Relaxed structures: Pm-3m CoAl(100) on Fddd TiGe2(111)

15 cells of CoAl(100) on 5 of TiGe2(111), with [023] along [11-2]; the film is strained by +3.4% and −1.4% in the plane and −0.4% along its normal. The learned potential PET-MAD placed the film on the substrate, for up to three pairs of terminations. DFT then relaxed up to 6 Å on each side of the interface, with the rest of the substrate held and the rest of the film rigid, and the same atoms of each slab alone.

The interface (75 Al, 75 Co, 60 Ge and 30 Ti atoms), relaxed in r2SCAN+rVV10:
240
Lattice="-2.4436 9.7539 0 -11.2106 -4.8769 0 0 0 38.4" pbc="T T F"
Ge -9.914 -2.243 6.918
Ge -8.649 2.634 6.918
Ge -3.676 2.634 6.918
Ge -7.384 7.511 6.918
Ge -2.411 7.511 6.918
Ge -12.187 0.472 7.559
Ge -7.214 0.472 7.559
Ge -2.241 0.472 7.559
Ge -10.922 5.349 7.559
Ge -5.949 5.349 7.559
Ti -7.366 -2.051 7.982
Ti -11.074 2.826 7.982
Ti -6.101 2.826 7.982
Ti -1.128 2.826 7.982
Ti -4.837 7.703 7.982
Ti -9.817 -0.048 8.87
Ti -4.844 -0.048 8.87
Ti -13.526 4.829 8.87
Ti -8.553 4.829 8.87
Ti -3.58 4.829 8.87
Ge -9.825 -2.67 9.366
Ge -8.561 2.207 9.366
Ge -3.588 2.207 9.366
Ge -7.296 7.083 9.366
Ge -2.323 7.083 9.366
Ge -7.369 -0.67 10.171
Ge -2.396 -0.67 10.171
Ge -11.077 4.207 10.171
Ge -6.104 4.207 10.171
Ge -1.131 4.207 10.171
Ge -11.053 1.59 10.52
Ge -6.08 1.59 10.52
Ge -1.107 1.59 10.52
Ge -9.789 6.467 10.52
Ge -4.816 6.467 10.52
Ge -9.859 -1.316 11.534
Ge -4.886 -1.315 11.534
Ge -8.595 3.562 11.534
Ge -3.622 3.562 11.534
Ge -2.357 8.438 11.534
Ti -9.869 -3.931 11.817
Ti -8.604 0.946 11.817
Ti -3.632 0.946 11.817
Ti -7.34 5.823 11.817
Ti -2.367 5.823 11.817
Ti -11.125 2.911 12.803
Ti -6.143 2.882 12.823
Ti -1.153 2.896 12.762
Ti -4.894 7.819 12.773
Ti -7.441 -2.003 12.869
Ge -11.104 0.324 13.063
Ge -6.231 0.264 13.098
Ge -1.192 0.301 13.134
Ge -9.871 5.159 13.097
Ge -4.969 5.23 13.175
Ge -9.947 -2.643 14.089
Ge -8.629 2.141 14.096
Ge -3.668 2.187 14.08
Ge -7.399 7.071 14.12
Ge -2.459 7.181 14.068
Ge -2.537 4.509 14.25
Ge -3.64 -0.411 14.569
Ge -7.365 4.437 14.624
Ge -8.717 -0.437 14.721
Ge -12.367 4.495 14.694
Ge -6.03 1.595 15.295
Ge -11.345 1.664 15.286
Ge -1.256 1.656 15.332
Ti -11.366 -0.881 15.401
Ge -9.903 6.412 15.378
Ge -5.017 6.637 15.434
Ti -9.882 3.764 15.467
Ti -4.829 3.923 15.621
Ti -6.14 -1.029 15.693
Ti -3.614 8.808 15.759
Ti -2.614 5.713 16.461
Ti -3.623 1.122 16.806
Ti -7.488 5.974 16.814
Ge -2.265 3.311 17.043
Ti -9.479 1.047 17.098
Ti -11.44 4.944 17.326
Ge -4.021 -1.307 17.457
Ge -7.828 -2.489 17.684
Ge -10.549 -1.481 17.66
Ge -6.973 0.18 17.704
Ge -0.528 0.658 17.727
Ge -12.237 2.273 17.667
Ge -5.861 2.718 17.707
Ge -8.648 3.709 17.664
Ge -4.91 5.464 17.766
Co -3.908 3.496 18.808
Co -6.026 -1.704 18.936
Co -2.427 -0.136 18.888
Co -11.452 0.347 18.921
Co -9.827 -3.281 19.009
Co -8.783 -0.693 19.032
Co -5.028 0.865 18.962
Co -7.741 1.928 18.998
Co -1.242 2.507 19.001
Co -10.473 2.933 18.963
Co -13.199 3.87 19.031
Co -6.791 4.496 18.998
Co -9.535 5.492 19.04
Co -2.964 6.157 18.962
Co -5.843 7.03 19.113
Al -3.158 1.709 20.314
Al -2.139 4.351 20.327
Al -3.904 7.896 20.346
Al -7.913 -2.487 20.45
Al -10.674 -1.481 20.427
Al -4.189 -0.881 20.422
Al -6.888 0.098 20.43
Al -0.48 0.739 20.434
Al -9.65 1.113 20.369
Al -12.349 2.062 20.424
Al -5.844 2.702 20.407
Al -8.629 3.7 20.438
Al -11.365 4.668 20.401
Al -4.84 5.272 20.417
Al -7.656 6.269 20.403
Co -9.795 -3.298 21.817
Co -6.044 -1.686 21.823
Co -8.778 -0.694 21.817
Co -2.318 -0.067 21.804
Co -11.506 0.281 21.818
Co -5.025 0.913 21.816
Co -7.759 1.898 21.808
Co -1.314 2.548 21.806
Co -10.495 2.877 21.821
Co -3.999 3.504 21.789
Co -13.24 3.844 21.812
Co -6.741 4.485 21.815
Co -9.495 5.476 21.837
Co -3.012 6.12 21.813
Co -5.754 7.081 21.821
Al -7.919 -2.492 23.223
Al -10.649 -1.516 23.215
Al -4.171 -0.875 23.217
Al -6.903 0.11 23.218
Al -0.445 0.756 23.214
Al -9.634 1.086 23.211
Al -3.165 1.727 23.204
Al -12.368 2.06 23.218
Al -5.889 2.705 23.211
Al -8.623 3.682 23.219
Al -2.16 4.333 23.204
Al -11.368 4.66 23.213
Al -4.882 5.3 23.211
Al -7.617 6.277 23.216
Al -3.89 7.904 23.204
Co -9.779 -3.308 24.614
Co -6.042 -1.683 24.614
Co -8.773 -0.707 24.614
Co -2.305 -0.057 24.614
Co -11.504 0.268 24.614
Co -5.036 0.918 24.614
Co -7.767 1.894 24.614
Co -1.299 2.544 24.614
Co -10.498 2.869 24.614
Co -4.03 3.519 24.614
Co -13.228 3.844 24.614
Co -6.761 4.495 24.614
Co -9.492 5.47 24.614
Co -3.024 6.12 24.614
Co -5.755 7.096 24.614
Al -7.91 -2.496 26.017
Al -10.641 -1.52 26.017
Al -4.173 -0.87 26.017
Al -6.904 0.105 26.017
Al -0.437 0.756 26.017
Al -9.635 1.081 26.017
Al -3.168 1.731 26.017
Al -12.366 2.056 26.017
Al -5.898 2.706 26.017
Al -8.629 3.682 26.017
Al -2.161 4.332 26.017
Al -11.36 4.657 26.017
Al -4.892 5.308 26.017
Al -7.623 6.283 26.017
Al -3.886 7.909 26.017
Co -9.778 -3.308 27.41
Co -6.041 -1.682 27.41
Co -8.772 -0.707 27.41
Co -2.304 -0.056 27.41
Co -11.503 0.269 27.41
Co -5.035 0.919 27.41
Co -7.766 1.894 27.41
Co -1.298 2.545 27.41
Co -10.497 2.87 27.41
Co -4.029 3.52 27.41
Co -13.228 3.845 27.41
Co -6.76 4.495 27.41
Co -9.491 5.471 27.41
Co -3.023 6.121 27.41
Co -5.754 7.096 27.41
Al -7.91 -2.495 28.79
Al -10.641 -1.52 28.79
Al -4.174 -0.87 28.79
Al -6.904 0.106 28.79
Al -0.437 0.756 28.79
Al -9.635 1.081 28.79
Al -3.168 1.732 28.79
Al -12.366 2.057 28.79
Al -5.898 2.707 28.79
Al -8.629 3.682 28.79
Al -2.162 4.332 28.79
Al -11.36 4.658 28.79
Al -4.892 5.308 28.79
Al -7.623 6.283 28.79
Al -3.886 7.909 28.79
Co -9.779 -3.307 30.237
Co -6.043 -1.682 30.237
Co -8.773 -0.706 30.237
Co -2.306 -0.056 30.237
Co -11.504 0.269 30.237
Co -5.037 0.919 30.237
Co -7.767 1.895 30.237
Co -1.3 2.545 30.237
Co -10.498 2.87 30.237
Co -4.03 3.52 30.237
Co -13.229 3.845 30.237
Co -6.761 4.496 30.237
Co -9.492 5.471 30.237
Co -3.024 6.121 30.237
Co -5.755 7.097 30.237
Al -7.912 -2.493 31.544
Al -10.643 -1.517 31.544
Al -4.175 -0.867 31.544
Al -6.906 0.108 31.544
Al -0.438 0.759 31.544
Al -9.637 1.084 31.544
Al -3.169 1.734 31.544
Al -12.367 2.059 31.544
Al -5.9 2.71 31.544
Al -8.63 3.685 31.544
Al -2.163 4.335 31.544
Al -11.361 4.66 31.544
Al -4.894 5.311 31.544
Al -7.625 6.286 31.544
Al -3.888 7.912 31.544

The strained slab of Pm-3m CoAl(100) alone (75 Al and 75 Co atoms), relaxed in r2SCAN+rVV10:
150
Lattice="-2.4436 9.7539 0 -11.2106 -4.8769 0 0 0 25.6" pbc="T T F"
Co -9.793 -3.324 6.6
Co -6.063 -1.697 6.601
Co -8.788 -0.718 6.601
Co -2.33 -0.068 6.601
Co -11.524 0.261 6.601
Co -5.052 0.904 6.601
Co -7.79 1.879 6.601
Co -1.323 2.528 6.599
Co -10.518 2.856 6.603
Co -4.05 3.511 6.603
Co -13.243 3.832 6.599
Co -6.78 4.481 6.6
Co -9.514 5.457 6.602
Co -3.042 6.099 6.601
Co -5.779 7.084 6.6
Al -7.931 -2.508 7.842
Al -10.661 -1.533 7.835
Al -4.194 -0.883 7.842
Al -6.921 0.093 7.841
Al -0.457 0.742 7.838
Al -9.656 1.067 7.842
Al -3.188 1.72 7.842
Al -12.388 2.044 7.842
Al -5.919 2.693 7.838
Al -8.648 3.669 7.84
Al -2.178 4.317 7.842
Al -11.379 4.644 7.844
Al -4.914 5.297 7.842
Al -7.645 6.269 7.841
Al -3.905 7.895 7.834
Co -9.799 -3.321 9.299
Co -6.062 -1.696 9.3
Co -8.793 -0.72 9.299
Co -2.324 -0.071 9.298
Co -11.523 0.255 9.299
Co -5.056 0.906 9.3
Co -7.786 1.881 9.299
Co -1.318 2.53 9.299
Co -10.517 2.856 9.3
Co -4.05 3.507 9.299
Co -13.249 3.832 9.299
Co -6.781 4.481 9.299
Co -9.511 5.457 9.3
Co -3.044 6.107 9.299
Co -5.774 7.083 9.299
Al -7.931 -2.509 10.675
Al -10.661 -1.533 10.675
Al -4.193 -0.883 10.675
Al -6.924 0.092 10.675
Al -0.457 0.742 10.675
Al -9.655 1.068 10.676
Al -3.187 1.718 10.675
Al -12.386 2.043 10.675
Al -5.918 2.693 10.675
Al -8.649 3.669 10.675
Al -2.182 4.319 10.675
Al -11.38 4.644 10.675
Al -4.912 5.295 10.675
Al -7.643 6.27 10.675
Al -3.906 7.895 10.675
Co -9.799 -3.322 12.082
Co -6.062 -1.696 12.082
Co -8.793 -0.72 12.082
Co -2.325 -0.07 12.082
Co -11.523 0.255 12.082
Co -5.056 0.905 12.082
Co -7.787 1.881 12.082
Co -1.319 2.531 12.082
Co -10.517 2.856 12.082
Co -4.05 3.506 12.082
Co -13.248 3.831 12.082
Co -6.781 4.482 12.082
Co -9.511 5.457 12.082
Co -3.044 6.107 12.082
Co -5.774 7.083 12.082
Al -7.93 -2.509 13.485
Al -10.661 -1.533 13.485
Al -4.193 -0.883 13.485
Al -6.924 0.092 13.485
Al -0.456 0.743 13.485
Al -9.655 1.068 13.485
Al -3.187 1.718 13.485
Al -12.386 2.043 13.485
Al -5.918 2.693 13.485
Al -8.649 3.669 13.485
Al -2.181 4.319 13.485
Al -11.38 4.644 13.485
Al -4.912 5.294 13.485
Al -7.643 6.27 13.485
Al -3.906 7.895 13.485
Co -9.798 -3.321 14.878
Co -6.061 -1.695 14.878
Co -8.792 -0.72 14.878
Co -2.324 -0.07 14.878
Co -11.523 0.256 14.878
Co -5.055 0.906 14.878
Co -7.786 1.881 14.878
Co -1.318 2.531 14.878
Co -10.517 2.857 14.878
Co -4.049 3.507 14.878
Co -13.248 3.832 14.878
Co -6.78 4.482 14.878
Co -9.511 5.458 14.878
Co -3.043 6.108 14.878
Co -5.774 7.083 14.878
Al -7.93 -2.508 16.258
Al -10.661 -1.533 16.258
Al -4.193 -0.883 16.258
Al -6.924 0.093 16.258
Al -0.457 0.743 16.258
Al -9.655 1.068 16.258
Al -3.187 1.718 16.258
Al -12.386 2.043 16.258
Al -5.918 2.694 16.258
Al -8.649 3.669 16.258
Al -2.181 4.319 16.258
Al -11.38 4.644 16.258
Al -4.912 5.295 16.258
Al -7.643 6.27 16.258
Al -3.906 7.896 16.258
Co -9.799 -3.321 17.705
Co -6.062 -1.695 17.705
Co -8.793 -0.72 17.705
Co -2.325 -0.069 17.705
Co -11.524 0.256 17.705
Co -5.056 0.906 17.705
Co -7.787 1.881 17.705
Co -1.319 2.532 17.705
Co -10.518 2.857 17.705
Co -4.05 3.507 17.705
Co -13.249 3.832 17.705
Co -6.781 4.483 17.705
Co -9.512 5.458 17.705
Co -3.044 6.108 17.705
Co -5.775 7.084 17.705
Al -7.932 -2.506 19.012
Al -10.662 -1.53 19.012
Al -4.195 -0.88 19.012
Al -6.926 0.095 19.012
Al -0.458 0.746 19.012
Al -9.656 1.071 19.012
Al -3.189 1.721 19.012
Al -12.387 2.046 19.012
Al -5.92 2.696 19.012
Al -8.65 3.672 19.012
Al -2.183 4.322 19.012
Al -11.381 4.647 19.012
Al -4.913 5.297 19.012
Al -7.644 6.273 19.012
Al -3.907 7.898 19.012
